Relaxed structures: Na3LiSr2O4

Biaxial strain was applied to Na3LiSr2O4 in the (100) plane. Positive strain is tensile. Indices refer to the conventional cell of the ordered crystal (Cm). The atoms and the rest of the lattice relaxed, so that the only stress is the imposed one.

Na3LiSr2O4 (Cm), relaxed in r2SCAN:
{"group": "Cm", "cell": {"a": 14.039, "b": 3.654, "c": 6.346, "beta": 116.7}, "sites": [["Li", "2a", 0.3373, 0, 0.6822], ["Na", "2a", 0.1874, 0, 0.8378], ["Na", "2a", 0.19, 0.5, 0.3734], ["Na", "2a", 0.3098, 0.5, 0.1387], ["O", "2a", 0.1054, 0, 0.4413], ["O", "2a", 0.1171, 0.5, 0.9457], ["O", "2a", 0.3755, 0.5, 0.5599], ["O", "2a", 0.3777, 0, 0.022], ["Sr", "2a", 0.0036, 0, 0.0029], ["Sr", "2a", 0.4961, 0, 0.4962]]}

Na3LiSr2O4 (Cm), relaxed in PBEsol:
{"group": "Cm", "cell": {"a": 14.054, "b": 3.637, "c": 6.325, "beta": 116.48}, "sites": [["Li", "2a", 0.3405, 0, 0.6851], ["Na", "2a", 0.1868, 0, 0.8351], ["Na", "2a", 0.1898, 0.5, 0.3748], ["Na", "2a", 0.3107, 0.5, 0.1397], ["O", "2a", 0.1021, 0, 0.4381], ["O", "2a", 0.1155, 0.5, 0.9436], ["O", "2a", 0.3761, 0.5, 0.5618], ["O", "2a", 0.3789, 0, 0.0227], ["Sr", "2a", 0.0039, 0, 0.0033], ["Sr", "2a", 0.4958, 0, 0.4958]]}

Na3LiSr2O4 (Cm), -2% biaxial strain in the (100) plane, relaxed in r2SCAN:
{"group": "Cm", "cell": {"a": 14.181, "b": 3.581, "c": 6.219, "beta": 115.8}, "sites": [["Li", "2a", 0.3394, 0, 0.6829], ["Na", "2a", 0.1882, 0, 0.8369], ["Na", "2a", 0.1902, 0.5, 0.3743], ["Na", "2a", 0.3095, 0.5, 0.1396], ["O", "2a", 0.1038, 0, 0.4397], ["O", "2a", 0.1175, 0.5, 0.9463], ["O", "2a", 0.374, 0.5, 0.5595], ["O", "2a", 0.3779, 0, 0.0234], ["Sr", "2a", 0.004, 0, 0.0028], ["Sr", "2a", 0.4955, 0, 0.4947]]}

Na3LiSr2O4 (Cm), -2% biaxial strain in the (100) plane, relaxed in PBEsol:
{"group": "Cm", "cell": {"a": 14.198, "b": 3.564, "c": 6.199, "beta": 115.6}, "sites": [["Li", "2a", 0.3418, 0, 0.6852], ["Na", "2a", 0.1875, 0, 0.8346], ["Na", "2a", 0.1898, 0.5, 0.375], ["Na", "2a", 0.3107, 0.5, 0.1409], ["O", "2a", 0.1011, 0, 0.437], ["O", "2a", 0.1159, 0.5, 0.9442], ["O", "2a", 0.3746, 0.5, 0.5611], ["O", "2a", 0.3792, 0, 0.0245], ["Sr", "2a", 0.0041, 0, 0.0029], ["Sr", "2a", 0.4953, 0, 0.4946]]}

Na3LiSr2O4 (Cm), -1% biaxial strain in the (100) plane, relaxed in r2SCAN:
{"group": "Cm", "cell": {"a": 14.11, "b": 3.617, "c": 6.283, "beta": 116.25}, "sites": [["Li", "2a", 0.3385, 0, 0.6826], ["Na", "2a", 0.1878, 0, 0.8373], ["Na", "2a", 0.1901, 0.5, 0.3739], ["Na", "2a", 0.3096, 0.5, 0.1391], ["O", "2a", 0.1045, 0, 0.4404], ["O", "2a", 0.1173, 0.5, 0.946], ["O", "2a", 0.3747, 0.5, 0.5597], ["O", "2a", 0.3778, 0, 0.0227], ["Sr", "2a", 0.0038, 0, 0.0029], ["Sr", "2a", 0.4958, 0, 0.4954]]}

Na3LiSr2O4 (Cm), -1% biaxial strain in the (100) plane, relaxed in PBEsol:
{"group": "Cm", "cell": {"a": 14.126, "b": 3.601, "c": 6.262, "beta": 116.04}, "sites": [["Li", "2a", 0.3412, 0, 0.6852], ["Na", "2a", 0.1872, 0, 0.8348], ["Na", "2a", 0.1898, 0.5, 0.3749], ["Na", "2a", 0.3107, 0.5, 0.1403], ["O", "2a", 0.1016, 0, 0.4375], ["O", "2a", 0.1157, 0.5, 0.9439], ["O", "2a", 0.3753, 0.5, 0.5615], ["O", "2a", 0.379, 0, 0.0236], ["Sr", "2a", 0.004, 0, 0.0031], ["Sr", "2a", 0.4955, 0, 0.4951]]}

Na3LiSr2O4 (Cm), +1% biaxial strain in the (100) plane, relaxed in r2SCAN:
{"group": "Cm", "cell": {"a": 13.962, "b": 3.69, "c": 6.409, "beta": 117.19}, "sites": [["Li", "2a", 0.3355, 0, 0.6812], ["Na", "2a", 0.187, 0, 0.8385], ["Na", "2a", 0.1899, 0.5, 0.3725], ["Na", "2a", 0.31, 0.5, 0.1383], ["O", "2a", 0.1066, 0, 0.4426], ["O", "2a", 0.1169, 0.5, 0.9455], ["O", "2a", 0.3764, 0.5, 0.56], ["O", "2a", 0.3778, 0, 0.0214], ["Sr", "2a", 0.0034, 0, 0.0027], ["Sr", "2a", 0.4965, 0, 0.4973]]}

Na3LiSr2O4 (Cm), +1% biaxial strain in the (100) plane, relaxed in PBEsol:
{"group": "Cm", "cell": {"a": 13.981, "b": 3.673, "c": 6.388, "beta": 116.93}, "sites": [["Li", "2a", 0.3395, 0, 0.685], ["Na", "2a", 0.1865, 0, 0.8354], ["Na", "2a", 0.1897, 0.5, 0.3745], ["Na", "2a", 0.3108, 0.5, 0.139], ["O", "2a", 0.1027, 0, 0.4388], ["O", "2a", 0.1153, 0.5, 0.9432], ["O", "2a", 0.3768, 0.5, 0.5622], ["O", "2a", 0.3788, 0, 0.0219], ["Sr", "2a", 0.0037, 0, 0.0033], ["Sr", "2a", 0.496, 0, 0.4967]]}

Na3LiSr2O4 (Cm), +2% biaxial strain in the (100) plane, relaxed in r2SCAN:
{"group": "Cm", "cell": {"a": 13.878, "b": 3.727, "c": 6.473, "beta": 117.71}, "sites": [["Li", "2a", 0.3329, 0, 0.6795], ["Na", "2a", 0.1866, 0, 0.8397], ["Na", "2a", 0.1897, 0.5, 0.3711], ["Na", "2a", 0.3105, 0.5, 0.1381], ["O", "2a", 0.1085, 0, 0.4445], ["O", "2a", 0.1168, 0.5, 0.9453], ["O", "2a", 0.3774, 0.5, 0.5598], ["O", "2a", 0.3779, 0, 0.021], ["Sr", "2a", 0.0029, 0, 0.0021], ["Sr", "2a", 0.4969, 0, 0.4989]]}

Na3LiSr2O4 (Cm), +2% biaxial strain in the (100) plane, relaxed in PBEsol:
{"group": "Cm", "cell": {"a": 13.907, "b": 3.71, "c": 6.452, "beta": 117.4}, "sites": [["Li", "2a", 0.3383, 0, 0.6846], ["Na", "2a", 0.1861, 0, 0.8358], ["Na", "2a", 0.1896, 0.5, 0.374], ["Na", "2a", 0.3109, 0.5, 0.1384], ["O", "2a", 0.1036, 0, 0.4398], ["O", "2a", 0.1152, 0.5, 0.9428], ["O", "2a", 0.3777, 0.5, 0.5625], ["O", "2a", 0.3788, 0, 0.0211], ["Sr", "2a", 0.0036, 0, 0.0032], ["Sr", "2a", 0.4963, 0, 0.4979]]}

Na3LiSr2O4 (Cm), +2% biaxial strain in the (100) plane, other dimensions held, relaxed in r2SCAN:
{"group": "Cm", "cell": {"a": 14.096, "b": 3.727, "c": 6.473, "beta": 117.16}, "sites": [["Li", "2a", 0.3382, 0, 0.6853], ["Na", "2a", 0.1862, 0, 0.8363], ["Na", "2a", 0.19, 0.5, 0.3742], ["Na", "2a", 0.3102, 0.5, 0.1372], ["O", "2a", 0.1043, 0, 0.4405], ["O", "2a", 0.1164, 0.5, 0.9444], ["O", "2a", 0.3769, 0.5, 0.5612], ["O", "2a", 0.3778, 0, 0.0205], ["Sr", "2a", 0.0037, 0, 0.0033], ["Sr", "2a", 0.4963, 0, 0.4971]]}

Na3LiSr2O4 (Cm), +2% biaxial strain in the (100) plane, other dimensions held, relaxed in PBEsol:
{"group": "Cm", "cell": {"a": 14.11, "b": 3.71, "c": 6.452, "beta": 116.94}, "sites": [["Li", "2a", 0.3416, 0, 0.6884], ["Na", "2a", 0.1855, 0, 0.8336], ["Na", "2a", 0.1898, 0.5, 0.3758], ["Na", "2a", 0.3112, 0.5, 0.1381], ["O", "2a", 0.1009, 0, 0.4371], ["O", "2a", 0.1146, 0.5, 0.9421], ["O", "2a", 0.3774, 0.5, 0.5633], ["O", "2a", 0.3789, 0, 0.0211], ["Sr", "2a", 0.004, 0, 0.0038], ["Sr", "2a", 0.496, 0, 0.4967]]}
